Relaxed structures from a DFT study of the etch step *WF3 + *F → WF4(g) (the W is an adatom, and takes F from the terrace) on W(110) with 3.5 F per nm² on its terrace

They can include metastable forms and reference structures, such as a clean host or a free molecule. Learned potentials proposed many of the starting structures, and made any amorphous part.

A slab (F7W65), relaxed in r2SCAN+rVV10 with the first 32 atoms held:
72
Lattice="10.9511 0 0 -3.6504 10.3248 0 0 0 22.5" pbc="T T F"
W 0.913 1.291 6
W 3.65 1.291 6
W 6.388 1.291 6
W 9.126 1.291 6
W 0 3.872 6
W 2.738 3.872 6
W 5.475 3.872 6
W 8.213 3.872 6
W -0.913 6.453 6
W 1.825 6.453 6
W 4.563 6.453 6
W 7.301 6.453 6
W -1.825 9.034 6
W 0.913 9.034 6
W 3.65 9.034 6
W 6.388 9.034 6
W 0 0 8.235
W 2.738 0 8.235
W 5.476 0 8.235
W 8.213 0 8.235
W -0.913 2.581 8.235
W 1.825 2.581 8.235
W 4.563 2.581 8.235
W 7.301 2.581 8.235
W -1.825 5.162 8.235
W 0.913 5.162 8.235
W 3.65 5.162 8.235
W 6.388 5.162 8.235
W -2.738 7.744 8.235
W 0 7.744 8.235
W 2.738 7.744 8.235
W 5.475 7.744 8.235
W 2.717 3.845 10.444
W 6.417 9.055 10.445
W 0.896 1.299 10.492
W 3.658 1.275 10.463
W 6.393 1.291 10.457
W 9.122 1.3 10.494
W -0.009 3.877 10.485
W 5.464 3.87 10.469
W 8.202 3.882 10.487
W -0.911 6.459 10.49
W 1.819 6.454 10.476
W 4.56 6.453 10.469
W 7.291 6.465 10.487
W -1.81 9.031 10.498
W 0.933 9.014 10.51
W 3.661 9.035 10.486
W 8.139 0.004 12.611
W 2.7 0.091 12.626
W 1.92 2.562 12.601
W 4.578 2.58 12.607
W 7.287 2.58 12.618
W 3.633 5.13 12.618
W 9.069 5.112 12.594
W 0.857 5.178 12.642
W 5.514 7.788 12.632
W 1.856 10.317 12.646
W 9.946 2.552 12.744
W 0.018 7.632 12.74
W -2.759 7.809 12.689
W -3.584 10.289 12.666
W 6.362 5.156 12.777
W 2.788 7.667 12.756
F 0.728 3.468 14.08
F 0.319 9.54 14.081
F 10.328 1.156 14.274
F -1.424 7.55 14.296
W 4.566 6.47 14.627
F 6.183 5.309 14.898
F 2.914 7.587 14.891
F 4.6 6.545 16.524

A slab (F7W65), relaxed in r2SCAN+rVV10 with the first 32 atoms held:
72
Lattice="10.9511 0 0 -3.6504 10.3248 0 0 0 22.5" pbc="T T F"
W 0.913 1.291 6
W 3.65 1.291 6
W 6.388 1.291 6
W 9.126 1.291 6
W 0 3.872 6
W 2.738 3.872 6
W 5.475 3.872 6
W 8.213 3.872 6
W -0.913 6.453 6
W 1.825 6.453 6
W 4.563 6.453 6
W 7.301 6.453 6
W -1.825 9.034 6
W 0.913 9.034 6
W 3.65 9.034 6
W 6.388 9.034 6
W 0 0 8.235
W 2.738 0 8.235
W 5.476 0 8.235
W 8.213 0 8.235
W -0.913 2.581 8.235
W 1.825 2.581 8.235
W 4.563 2.581 8.235
W 7.301 2.581 8.235
W -1.825 5.162 8.235
W 0.913 5.162 8.235
W 3.65 5.162 8.235
W 6.388 5.162 8.235
W -2.738 7.744 8.235
W 0 7.744 8.235
W 2.738 7.744 8.235
W 5.475 7.744 8.235
W 2.718 3.847 10.438
W 6.406 9.067 10.438
W 0.91 1.291 10.49
W 3.646 1.284 10.457
W 6.398 1.289 10.477
W 9.124 1.298 10.512
W -0.018 3.888 10.469
W 5.475 3.864 10.469
W 8.203 3.881 10.515
W 1.824 6.441 10.463
W 4.561 6.446 10.458
W -0.922 6.458 10.5
W 7.297 6.46 10.509
W -1.823 9.037 10.494
W 0.924 9.02 10.493
W 3.665 9.015 10.462
W 5.485 0.005 12.566
W 4.586 2.539 12.61
W 1.891 2.591 12.584
W 3.608 5.125 12.627
W 0.888 5.202 12.621
W 5.489 7.792 12.609
W 2.713 0.032 12.685
W 7.253 2.572 12.701
W -0.873 2.677 12.671
W -1.78 5.152 12.701
W 0.097 7.754 12.662
W 8.13 7.764 12.667
W -3.606 10.3 12.665
W 4.521 10.306 12.658
W 6.327 5.096 12.75
W 2.758 7.719 12.753
F 10.425 1.287 14.228
F 7.85 1.292 14.285
F -2.253 6.548 14.261
F -0.458 8.979 14.269
W 4.582 6.474 14.609
F 6.21 5.314 14.856
F 2.961 7.613 14.886
F 4.648 6.53 16.503

A slab (F7W65), relaxed in r2SCAN+rVV10 with the first 32 atoms held:
72
Lattice="10.9511 0 0 -3.6504 10.3248 0 0 0 22.5" pbc="T T F"
W 0.913 1.291 6
W 3.65 1.291 6
W 6.388 1.291 6
W 9.126 1.291 6
W 0 3.872 6
W 2.738 3.872 6
W 5.475 3.872 6
W 8.213 3.872 6
W -0.913 6.453 6
W 1.825 6.453 6
W 4.563 6.453 6
W 7.301 6.453 6
W -1.825 9.034 6
W 0.913 9.034 6
W 3.65 9.034 6
W 6.388 9.034 6
W 0 0 8.235
W 2.738 0 8.235
W 5.476 0 8.235
W 8.213 0 8.235
W -0.913 2.581 8.235
W 1.825 2.581 8.235
W 4.563 2.581 8.235
W 7.301 2.581 8.235
W -1.825 5.162 8.235
W 0.913 5.162 8.235
W 3.65 5.162 8.235
W 6.388 5.162 8.235
W -2.738 7.744 8.235
W 0 7.744 8.235
W 2.738 7.744 8.235
W 5.475 7.744 8.235
W 2.725 3.84 10.439
W 6.417 9.064 10.446
W 0.901 1.298 10.473
W 3.662 1.271 10.502
W 6.38 1.284 10.485
W 9.122 1.294 10.477
W -0.021 3.882 10.48
W 5.454 3.876 10.475
W 8.201 3.885 10.494
W 1.83 6.441 10.467
W -0.915 6.451 10.493
W 4.56 6.459 10.455
W 7.307 6.461 10.496
W -1.816 9.036 10.475
W 0.94 9.019 10.516
W 3.647 9.039 10.478
W 2.644 0.011 12.624
W 8.177 0.061 12.633
W 1.845 2.566 12.602
W 7.293 2.644 12.591
W 3.612 5.115 12.626
W 0.895 5.183 12.623
W 0.085 7.731 12.628
W 5.502 7.774 12.612
W -3.585 10.265 12.633
W 4.523 2.57 12.687
W 10.011 2.642 12.66
W 6.331 5.15 12.725
W -1.789 5.154 12.707
W 8.171 7.755 12.671
W 5.594 0.052 12.756
W 2.816 7.718 12.752
F 9.78 0.798 14.1
F 0.193 9.388 14.086
F 5.111 1.361 14.33
F -2.237 6.52 14.282
W 4.571 6.451 14.614
F 6.213 5.319 14.851
F 2.955 7.615 14.888
F 4.55 6.421 16.511

A slab (F3W64), relaxed in r2SCAN+rVV10 with the first 32 atoms held:
67
Lattice="10.9511 0 0 -3.6504 10.3248 0 0 0 22.5" pbc="T T F"
W 0.913 1.291 6
W 3.65 1.291 6
W 6.388 1.291 6
W 9.126 1.291 6
W 0 3.872 6
W 2.738 3.872 6
W 5.475 3.872 6
W 8.213 3.872 6
W -0.913 6.453 6
W 1.825 6.453 6
W 4.563 6.453 6
W 7.301 6.453 6
W -1.825 9.034 6
W 0.913 9.034 6
W 3.65 9.034 6
W 6.388 9.034 6
W 0 0 8.235
W 2.738 0 8.235
W 5.476 0 8.235
W 8.213 0 8.235
W -0.913 2.581 8.235
W 1.825 2.581 8.235
W 4.563 2.581 8.235
W 7.301 2.581 8.235
W -1.825 5.162 8.235
W 0.913 5.162 8.235
W 3.65 5.162 8.235
W 6.388 5.162 8.235
W -2.738 7.744 8.235
W 0 7.744 8.235
W 2.738 7.744 8.235
W 5.475 7.744 8.235
W 0.916 1.293 10.459
W 3.662 1.282 10.51
W 6.391 1.276 10.498
W 9.133 1.279 10.478
W 0.004 3.873 10.477
W 2.747 3.867 10.478
W 5.469 3.872 10.481
W 8.212 3.871 10.467
W -0.905 6.448 10.476
W 1.824 6.451 10.481
W 4.56 6.452 10.475
W 7.306 6.453 10.465
W -1.83 9.042 10.482
W 0.913 9.033 10.507
W 3.64 9.036 10.474
W 6.386 9.044 10.481
W 2.619 0.01 12.629
W -0.879 2.637 12.6
W 1.844 2.567 12.629
W 7.372 2.628 12.598
W 3.657 5.13 12.647
W -1.824 5.181 12.634
W 0.927 5.184 12.64
W 6.401 5.153 12.63
W 2.773 7.73 12.627
W 5.462 7.686 12.603
W 8.177 7.713 12.611
W 5.6 0.017 12.737
W 8.2 0.035 12.69
W 4.538 2.606 12.702
W 0.011 7.701 12.666
W -3.631 10.285 12.684
F 0.148 9.399 14.097
F 9.584 0.036 14.294
F 5.109 1.353 14.301

A slab (F7W65), relaxed in r2SCAN+rVV10 with the first 32 atoms held:
72
Lattice="10.9511 0 0 -3.6504 10.3248 0 0 0 22.5" pbc="T T F"
W 0.913 1.291 6
W 3.65 1.291 6
W 6.388 1.291 6
W 9.126 1.291 6
W 0 3.872 6
W 2.738 3.872 6
W 5.475 3.872 6
W 8.213 3.872 6
W -0.913 6.453 6
W 1.825 6.453 6
W 4.563 6.453 6
W 7.301 6.453 6
W -1.825 9.034 6
W 0.913 9.034 6
W 3.65 9.034 6
W 6.388 9.034 6
W 0 0 8.235
W 2.738 0 8.235
W 5.476 0 8.235
W 8.213 0 8.235
W -0.913 2.581 8.235
W 1.825 2.581 8.235
W 4.563 2.581 8.235
W 7.301 2.581 8.235
W -1.825 5.162 8.235
W 0.913 5.162 8.235
W 3.65 5.162 8.235
W 6.388 5.162 8.235
W -2.738 7.744 8.235
W 0 7.744 8.235
W 2.738 7.744 8.235
W 5.475 7.744 8.235
W 7.319 6.488 10.415
W 0.901 1.291 10.504
W 3.636 1.284 10.46
W 6.377 1.298 10.479
W 9.106 1.305 10.519
W 0.002 3.866 10.487
W 2.754 3.859 10.487
W 5.473 3.859 10.458
W 8.206 3.872 10.469
W 1.836 6.446 10.492
W -0.908 6.451 10.461
W 4.564 6.452 10.496
W -1.819 9.044 10.466
W 0.922 9.022 10.477
W 3.647 9.035 10.503
W 6.38 9.045 10.498
W -1.803 5.187 12.605
W 0.938 5.208 12.606
W 6.4 5.184 12.596
W 0.01 7.747 12.632
W 5.49 7.658 12.65
W 8.185 7.736 12.601
W -0.95 10.294 12.609
W 1.843 10.304 12.617
W 8.172 0.094 12.676
W 1.807 2.539 12.677
W 4.514 2.517 12.662
W -0.905 2.712 12.684
W 3.63 5.117 12.708
W 2.733 7.764 12.707
W 7.306 10.223 12.67
W 7.327 2.601 12.755
F 9.577 0.117 14.255
F 0.394 2.47 14.303
F 4.198 7.934 14.276
F 4.525 2.515 14.788
W 5.673 4.14 14.764
F 7.113 2.804 14.989
F 3.934 5.057 14.958
F 6.537 5.348 15.874

A slab (F7W65), relaxed in r2SCAN+rVV10 with the first 32 atoms held:
72
Lattice="10.9511 0 0 -3.6504 10.3248 0 0 0 22.5" pbc="T T F"
W 0.913 1.291 6
W 3.65 1.291 6
W 6.388 1.291 6
W 9.126 1.291 6
W 0 3.872 6
W 2.738 3.872 6
W 5.475 3.872 6
W 8.213 3.872 6
W -0.913 6.453 6
W 1.825 6.453 6
W 4.563 6.453 6
W 7.301 6.453 6
W -1.825 9.034 6
W 0.913 9.034 6
W 3.65 9.034 6
W 6.388 9.034 6
W 0 0 8.235
W 2.738 0 8.235
W 5.476 0 8.235
W 8.213 0 8.235
W -0.913 2.581 8.235
W 1.825 2.581 8.235
W 4.563 2.581 8.235
W 7.301 2.581 8.235
W -1.825 5.162 8.235
W 0.913 5.162 8.235
W 3.65 5.162 8.235
W 6.388 5.162 8.235
W -2.738 7.744 8.235
W 0 7.744 8.235
W 2.738 7.744 8.235
W 5.475 7.744 8.235
W -0.011 3.83 10.437
W 0.905 1.289 10.478
W 3.651 1.292 10.496
W 6.38 1.307 10.505
W 9.117 1.288 10.512
W 2.739 3.866 10.496
W 5.462 3.876 10.476
W 8.21 3.868 10.492
W -0.907 6.446 10.484
W 1.826 6.458 10.457
W 4.555 6.461 10.466
W 7.299 6.453 10.459
W -1.808 9.028 10.487
W 0.919 9.028 10.483
W 6.397 9.039 10.459
W 3.658 9.053 10.473
W 0.902 5.139 12.601
W -1.816 5.215 12.606
W 6.393 5.187 12.612
W -2.74 7.748 12.63
W 5.515 7.746 12.604
W 2.756 7.761 12.628
W 4.579 10.231 12.647
W -0.89 10.259 12.611
W 7.288 10.311 12.628
W 5.443 0.035 12.67
W -0.864 2.564 12.68
W 1.78 2.593 12.688
W 4.594 2.578 12.696
W 7.261 2.711 12.681
W 3.678 5.225 12.711
W 0.01 7.731 12.754
F 6.913 0.183 14.247
F 8.634 2.466 14.246
F 3.163 2.586 14.282
W 1.679 6.181 14.759
F 2.8 7.828 14.753
F 3.431 5.286 14.946
F 0.241 7.506 15.005
F 0.863 4.953 15.885

A slab (F7W65), relaxed in r2SCAN+rVV10 with the first 32 atoms held:
72
Lattice="10.9511 0 0 -3.6504 10.3248 0 0 0 22.5" pbc="T T F"
W 0.913 1.291 6
W 3.65 1.291 6
W 6.388 1.291 6
W 9.126 1.291 6
W 0 3.872 6
W 2.738 3.872 6
W 5.475 3.872 6
W 8.213 3.872 6
W -0.913 6.453 6
W 1.825 6.453 6
W 4.563 6.453 6
W 7.301 6.453 6
W -1.825 9.034 6
W 0.913 9.034 6
W 3.65 9.034 6
W 6.388 9.034 6
W 0 0 8.235
W 2.738 0 8.235
W 5.476 0 8.235
W 8.213 0 8.235
W -0.913 2.581 8.235
W 1.825 2.581 8.235
W 4.563 2.581 8.235
W 7.301 2.581 8.235
W -1.825 5.162 8.235
W 0.913 5.162 8.235
W 3.65 5.162 8.235
W 6.388 5.162 8.235
W -2.738 7.744 8.235
W 0 7.744 8.235
W 2.738 7.744 8.235
W 5.475 7.744 8.235
W 7.329 6.47 10.426
W 0.903 1.298 10.48
W 3.632 1.289 10.454
W 6.376 1.302 10.492
W 9.1 1.298 10.481
W 0.009 3.866 10.517
W 2.754 3.869 10.497
W 5.472 3.862 10.47
W 8.215 3.869 10.498
W -0.893 6.441 10.497
W 1.853 6.442 10.5
W 4.576 6.453 10.482
W -1.822 9.038 10.452
W 0.918 9.026 10.478
W 3.657 9.034 10.47
W 6.383 9.034 10.473
W 6.429 5.173 12.615
W -2.704 7.716 12.607
W 5.463 7.743 12.624
W -0.033 7.827 12.632
W 7.289 10.249 12.599
W -0.931 10.295 12.598
W 1.833 10.31 12.603
W 4.535 10.314 12.627
W 1.797 2.535 12.676
W 4.496 2.528 12.673
W 9.991 2.507 12.671
W 3.695 5.139 12.747
W -1.83 5.209 12.671
W 0.993 5.154 12.688
W 2.797 7.741 12.656
W 7.331 2.559 12.763
F 1.234 7.006 14.118
F -0.444 4.954 14.233
F 0.401 2.526 14.288
F 4.526 2.508 14.795
W 5.655 4.148 14.782
F 7.086 2.797 14.99
F 3.907 5.052 14.992
F 6.5 5.365 15.898
